Relaxed structures from a DFT study of the reaction Ge (second layer) + Si (top layer) → Ge (top layer) + Si (second layer) (direct exchange between the top two layers; the two bonded atoms swap places directly, with no adatom or vacancy to help) on H-covered Si(001)-2×1, strained by −3.0% in its plane

They can include metastable forms and reference structures, such as a clean host or a free molecule. Learned potentials proposed many of the starting structures, and made any amorphous part.

A slab (GeH48Si111), relaxed in r2SCAN+rVV10 with the first 64 atoms held:
160
Lattice="14.9135 0 0 0 14.9135 0 0 0 22.5" pbc="T T F"
H 1.864 0.753 6
H 5.593 0.753 6
H 9.321 0.753 6
H 13.049 0.753 6
H 1.864 2.975 6
H 5.593 2.975 6
H 9.321 2.975 6
H 13.049 2.975 6
H 1.864 4.482 6
H 5.593 4.482 6
H 9.321 4.482 6
H 13.049 4.482 6
H 1.864 6.704 6
H 5.593 6.704 6
H 9.321 6.704 6
H 13.049 6.704 6
H 1.864 8.21 6
H 5.593 8.21 6
H 9.321 8.21 6
H 13.049 8.21 6
H 1.864 10.432 6
H 5.593 10.432 6
H 9.321 10.432 6
H 13.049 10.432 6
H 1.864 11.938 6
H 5.593 11.938 6
H 9.321 11.938 6
H 13.049 11.938 6
H 1.864 14.16 6
H 5.593 14.16 6
H 9.321 14.16 6
H 13.049 14.16 6
Si 1.864 1.864 6.993
Si 5.593 1.864 6.993
Si 9.321 1.864 6.993
Si 13.049 1.864 6.993
Si 1.864 5.593 6.993
Si 5.593 5.593 6.993
Si 9.321 5.593 6.993
Si 13.049 5.593 6.993
Si 1.864 9.321 6.993
Si 5.593 9.321 6.993
Si 9.321 9.321 6.993
Si 13.049 9.321 6.993
Si 1.864 13.049 6.993
Si 5.593 13.049 6.993
Si 9.321 13.049 6.993
Si 13.049 13.049 6.993
Si 0 1.864 8.38
Si 3.728 1.864 8.38
Si 7.457 1.864 8.38
Si 11.185 1.864 8.38
Si 0 5.593 8.38
Si 3.728 5.593 8.38
Si 7.457 5.593 8.38
Si 11.185 5.593 8.38
Si 0 9.321 8.38
Si 3.728 9.321 8.38
Si 7.457 9.321 8.38
Si 11.185 9.321 8.38
Si 0 13.049 8.38
Si 3.728 13.049 8.38
Si 7.457 13.049 8.38
Si 11.185 13.049 8.38
Si 3.76 0 9.767
Si 7.425 0 9.767
Si 11.217 0 9.767
Si 14.882 0 9.768
Si 3.76 3.728 9.767
Si 7.426 3.729 9.768
Si 11.217 3.728 9.767
Si 14.882 3.728 9.767
Si 3.76 7.457 9.768
Si 7.425 7.457 9.768
Si 11.215 7.457 9.769
Si 14.881 7.457 9.768
Si 3.76 11.185 9.767
Si 7.426 11.185 9.768
Si 11.217 11.185 9.767
Si 14.883 11.186 9.767
Si 1.864 0 11.082
Si 9.322 0 11.08
Si 1.864 3.728 11.082
Si 9.322 3.729 11.083
Si 1.864 7.457 11.082
Si 9.319 7.457 11.086
Si 1.864 11.185 11.082
Si 9.323 11.185 11.082
Si 5.592 0 11.228
Si 13.049 0 11.229
Si 5.592 3.728 11.228
Si 13.05 3.728 11.228
Si 5.593 7.457 11.23
Si 13.048 7.457 11.23
Si 5.592 11.186 11.228
Si 13.05 11.186 11.227
Si 1.864 1.864 12.435
Si 9.321 1.864 12.434
Si 1.863 5.593 12.435
Si 9.319 5.592 12.439
Si 1.864 9.321 12.435
Si 9.32 9.322 12.439
Si 1.864 13.049 12.436
Si 9.321 13.05 12.434
Si 5.592 1.864 12.652
Si 13.049 1.864 12.652
Si 5.59 5.591 12.653
Si 13.049 5.591 12.651
Si 5.59 9.323 12.653
Si 13.049 9.323 12.651
Si 13.049 13.049 12.652
Si 5.592 13.05 12.652
Si 0.089 1.864 13.939
Si 3.639 1.864 13.94
Si 7.546 1.859 13.937
Si 11.096 1.864 13.938
Si 0.088 5.592 13.939
Si 3.637 5.592 13.939
Si 7.543 5.572 13.938
Si 11.098 5.59 13.941
Si 0.088 9.321 13.938
Si 3.638 9.321 13.94
Si 7.543 9.341 13.937
Si 11.098 9.324 13.941
Si 0.089 13.049 13.939
Si 3.639 13.049 13.94
Si 11.095 13.05 13.939
Si 7.546 13.055 13.937
Si 0.666 0 15.204
Si 3.061 0 15.204
Si 8.124 0 15.203
Si 10.519 0 15.203
Si 0.665 3.728 15.203
Si 3.061 3.728 15.204
Si 8.122 3.717 15.205
Si 10.517 3.726 15.205
Si 0.665 7.457 15.203
Si 3.06 7.457 15.204
Ge 8.12 7.457 15.242
Si 10.552 7.457 15.21
Si 0.666 11.185 15.204
Si 3.061 11.185 15.204
Si 8.121 11.196 15.204
Si 10.516 11.188 15.206
H 0.087 0 16.579
H 3.64 0.001 16.579
H 7.544 0 16.578
H 11.098 0.001 16.579
H 0.086 3.728 16.578
H 3.64 3.729 16.579
H 7.541 3.717 16.58
H 11.097 3.724 16.58
H 0.085 7.456 16.578
H 3.639 7.457 16.579
H 11.139 7.458 16.581
H 0.086 11.184 16.579
H 3.64 11.186 16.579
H 7.54 11.194 16.579
H 11.096 11.19 16.581
H 7.524 7.458 16.655

A slab (GeH48Si111), relaxed in r2SCAN+rVV10 with the first 64 atoms held:
160
Lattice="14.9135 0 0 0 14.9135 0 0 0 22.5" pbc="T T F"
H 1.864 0.753 6
H 5.593 0.753 6
H 9.321 0.753 6
H 13.049 0.753 6
H 1.864 2.975 6
H 5.593 2.975 6
H 9.321 2.975 6
H 13.049 2.975 6
H 1.864 4.482 6
H 5.593 4.482 6
H 9.321 4.482 6
H 13.049 4.482 6
H 1.864 6.704 6
H 5.593 6.704 6
H 9.321 6.704 6
H 13.049 6.704 6
H 1.864 8.21 6
H 5.593 8.21 6
H 9.321 8.21 6
H 13.049 8.21 6
H 1.864 10.432 6
H 5.593 10.432 6
H 9.321 10.432 6
H 13.049 10.432 6
H 1.864 11.938 6
H 5.593 11.938 6
H 9.321 11.938 6
H 13.049 11.938 6
H 1.864 14.16 6
H 5.593 14.16 6
H 9.321 14.16 6
H 13.049 14.16 6
Si 1.864 1.864 6.993
Si 5.593 1.864 6.993
Si 9.321 1.864 6.993
Si 13.049 1.864 6.993
Si 1.864 5.593 6.993
Si 5.593 5.593 6.993
Si 9.321 5.593 6.993
Si 13.049 5.593 6.993
Si 1.864 9.321 6.993
Si 5.593 9.321 6.993
Si 9.321 9.321 6.993
Si 13.049 9.321 6.993
Si 1.864 13.049 6.993
Si 5.593 13.049 6.993
Si 9.321 13.049 6.993
Si 13.049 13.049 6.993
Si 0 1.864 8.38
Si 3.728 1.864 8.38
Si 7.457 1.864 8.38
Si 11.185 1.864 8.38
Si 0 5.593 8.38
Si 3.728 5.593 8.38
Si 7.457 5.593 8.38
Si 11.185 5.593 8.38
Si 0 9.321 8.38
Si 3.728 9.321 8.38
Si 7.457 9.321 8.38
Si 11.185 9.321 8.38
Si 0 13.049 8.38
Si 3.728 13.049 8.38
Si 7.457 13.049 8.38
Si 11.185 13.049 8.38
Si 3.76 0 9.767
Si 7.426 0 9.768
Si 11.217 0 9.767
Si 14.883 0 9.767
Si 3.76 3.728 9.768
Si 7.425 3.728 9.768
Si 11.215 3.728 9.769
Si 14.881 3.729 9.768
Si 3.76 7.457 9.767
Si 7.426 7.457 9.768
Si 11.217 7.457 9.767
Si 14.883 7.457 9.767
Si 3.759 11.185 9.767
Si 7.425 11.185 9.767
Si 11.217 11.185 9.767
Si 14.882 11.185 9.768
Si 1.865 0 11.082
Si 9.323 0 11.082
Si 1.864 3.728 11.082
Si 9.319 3.728 11.086
Si 1.864 7.457 11.082
Si 9.323 7.456 11.083
Si 1.864 11.185 11.082
Si 9.322 11.185 11.081
Si 5.592 -0.001 11.228
Si 13.05 -0.001 11.227
Si 5.593 3.728 11.23
Si 13.048 3.728 11.23
Si 5.592 7.457 11.228
Si 13.05 7.458 11.227
Si 5.592 11.185 11.228
Si 13.049 11.185 11.229
Si 1.864 1.864 12.435
Si 9.32 1.863 12.439
Si 1.863 5.593 12.435
Si 9.32 5.594 12.439
Si 1.864 9.321 12.435
Si 9.321 9.321 12.434
Si 1.864 13.049 12.436
Si 9.321 13.049 12.434
Si 5.591 1.863 12.653
Si 13.049 1.862 12.651
Si 5.59 5.594 12.653
Si 13.049 5.595 12.651
Si 5.592 9.322 12.652
Si 13.049 9.321 12.652
Si 5.592 13.049 12.652
Si 13.049 13.049 12.652
Si 7.543 1.844 13.937
Si 0.089 1.864 13.938
Si 3.638 1.864 13.94
Si 11.098 1.861 13.941
Si 0.088 5.593 13.939
Si 3.637 5.593 13.939
Si 7.543 5.613 13.938
Si 11.098 5.596 13.941
Si 0.089 9.321 13.939
Si 3.639 9.321 13.939
Si 7.546 9.326 13.936
Si 11.095 9.321 13.938
Si 0.089 13.049 13.939
Si 3.639 13.049 13.94
Si 7.546 13.044 13.936
Si 11.096 13.049 13.939
Si 0.666 0 15.204
Si 3.061 0 15.204
Si 0.664 3.728 15.203
Si 3.06 3.729 15.204
Ge 8.121 3.728 15.242
Si 10.553 3.728 15.209
Si 0.666 7.457 15.203
Si 3.061 7.457 15.204
Si 8.122 7.469 15.205
Si 10.517 7.46 15.206
Si 0.666 11.185 15.204
Si 3.062 11.185 15.204
Si 8.124 11.185 15.203
Si 10.519 11.185 15.203
Si 8.121 14.902 15.205
Si 10.517 14.911 15.206
H 0.086 0 16.579
H 3.64 0.001 16.58
H 0.085 3.728 16.578
H 3.639 3.729 16.58
H 11.139 3.728 16.581
H 0.087 7.456 16.579
H 3.64 7.457 16.579
H 7.541 7.467 16.58
H 11.097 7.462 16.581
H 0.087 11.184 16.579
H 3.641 11.185 16.579
H 7.544 11.185 16.577
H 11.098 11.185 16.578
H 7.54 14.904 16.579
H 11.096 14.909 16.581
H 7.525 3.726 16.655

A slab (GeH48Si111), relaxed in r2SCAN+rVV10 with the first 64 atoms held:
160
Lattice="14.9135 0 0 0 14.9135 0 0 0 22.5" pbc="T T F"
H 1.864 0.753 6
H 5.593 0.753 6
H 9.321 0.753 6
H 13.049 0.753 6
H 1.864 2.975 6
H 5.593 2.975 6
H 9.321 2.975 6
H 13.049 2.975 6
H 1.864 4.482 6
H 5.593 4.482 6
H 9.321 4.482 6
H 13.049 4.482 6
H 1.864 6.704 6
H 5.593 6.704 6
H 9.321 6.704 6
H 13.049 6.704 6
H 1.864 8.21 6
H 5.593 8.21 6
H 9.321 8.21 6
H 13.049 8.21 6
H 1.864 10.432 6
H 5.593 10.432 6
H 9.321 10.432 6
H 13.049 10.432 6
H 1.864 11.938 6
H 5.593 11.938 6
H 9.321 11.938 6
H 13.049 11.938 6
H 1.864 14.16 6
H 5.593 14.16 6
H 9.321 14.16 6
H 13.049 14.16 6
Si 1.864 1.864 6.993
Si 5.593 1.864 6.993
Si 9.321 1.864 6.993
Si 13.049 1.864 6.993
Si 1.864 5.593 6.993
Si 5.593 5.593 6.993
Si 9.321 5.593 6.993
Si 13.049 5.593 6.993
Si 1.864 9.321 6.993
Si 5.593 9.321 6.993
Si 9.321 9.321 6.993
Si 13.049 9.321 6.993
Si 1.864 13.049 6.993
Si 5.593 13.049 6.993
Si 9.321 13.049 6.993
Si 13.049 13.049 6.993
Si 0 1.864 8.38
Si 3.728 1.864 8.38
Si 7.457 1.864 8.38
Si 11.185 1.864 8.38
Si 0 5.593 8.38
Si 3.728 5.593 8.38
Si 7.457 5.593 8.38
Si 11.185 5.593 8.38
Si 0 9.321 8.38
Si 3.728 9.321 8.38
Si 7.457 9.321 8.38
Si 11.185 9.321 8.38
Si 0 13.049 8.38
Si 3.728 13.049 8.38
Si 7.457 13.049 8.38
Si 11.185 13.049 8.38
Si 3.762 0 9.768
Si 7.426 0 9.768
Si 11.217 0 9.767
Si 14.884 0 9.767
Si 3.758 3.727 9.766
Si 7.425 3.729 9.769
Si 11.216 3.728 9.768
Si 14.88 3.728 9.767
Si 3.758 7.458 9.766
Si 7.425 7.456 9.769
Si 11.216 7.457 9.767
Si 14.88 7.457 9.767
Si 3.762 11.185 9.768
Si 7.426 11.185 9.768
Si 11.217 11.185 9.767
Si 14.884 11.185 9.767
Si 1.866 0 11.082
Si 9.322 0.001 11.082
Si 1.862 3.728 11.081
Si 9.321 3.728 11.084
Si 1.862 7.458 11.081
Si 9.321 7.456 11.084
Si 1.865 11.185 11.082
Si 9.322 11.184 11.083
Si 5.594 0.001 11.231
Si 13.051 -0.001 11.227
Si 5.59 3.725 11.227
Si 13.048 3.729 11.229
Si 5.59 7.46 11.227
Si 13.048 7.456 11.229
Si 5.594 11.184 11.231
Si 13.051 11.186 11.227
Si 1.865 1.864 12.435
Si 9.323 1.864 12.438
Si 1.854 5.593 12.433
Si 9.329 5.593 12.435
Si 1.865 9.321 12.436
Si 9.323 9.32 12.438
Si 1.866 13.049 12.436
Si 9.323 13.049 12.434
Si 13.052 1.862 12.649
Si 5.563 5.592 12.64
Si 13.052 9.323 12.649
Si 5.595 1.865 12.657
Si 13.046 5.593 12.654
Si 5.595 9.32 12.657
Si 5.594 13.049 12.653
Si 13.052 13.049 12.651
Si 0.09 1.863 13.938
Si 3.639 1.865 13.941
Si 7.55 1.858 13.944
Si 11.101 1.862 13.938
Si 0.084 5.593 13.941
Si 3.624 5.593 13.937
Si 11.095 5.593 13.943
Si 0.09 9.322 13.938
Si 3.639 9.321 13.941
Si 7.55 9.327 13.944
Si 11.101 9.323 13.939
Si 0.091 13.049 13.939
Si 3.64 13.049 13.94
Si 7.549 13.049 13.937
Si 11.099 13.049 13.937
Ge 7.524 5.593 13.97
Si 0.667 0 15.204
Si 3.062 0 15.205
Si 0.662 3.727 15.203
Si 3.057 3.728 15.204
Si 8.141 3.696 15.233
Si 10.533 3.723 15.209
Si 0.662 7.457 15.204
Si 3.057 7.457 15.204
Si 8.14 7.49 15.233
Si 10.532 7.462 15.21
Si 0.667 11.185 15.204
Si 3.062 11.185 15.205
Si 8.128 11.191 15.204
Si 10.523 11.187 15.203
Si 8.128 14.908 15.204
Si 10.523 14.912 15.203
H 0.087 0 16.579
H 3.641 0.001 16.58
H 0.082 3.725 16.578
H 3.637 3.734 16.579
H 7.57 3.687 16.612
H 11.126 3.723 16.578
H 0.083 7.459 16.579
H 3.638 7.453 16.579
H 7.569 7.497 16.611
H 11.125 7.463 16.579
H 0.087 11.185 16.579
H 3.641 11.185 16.58
H 7.549 11.191 16.579
H 11.103 11.188 16.578
H 7.549 14.907 16.58
H 11.103 14.911 16.578
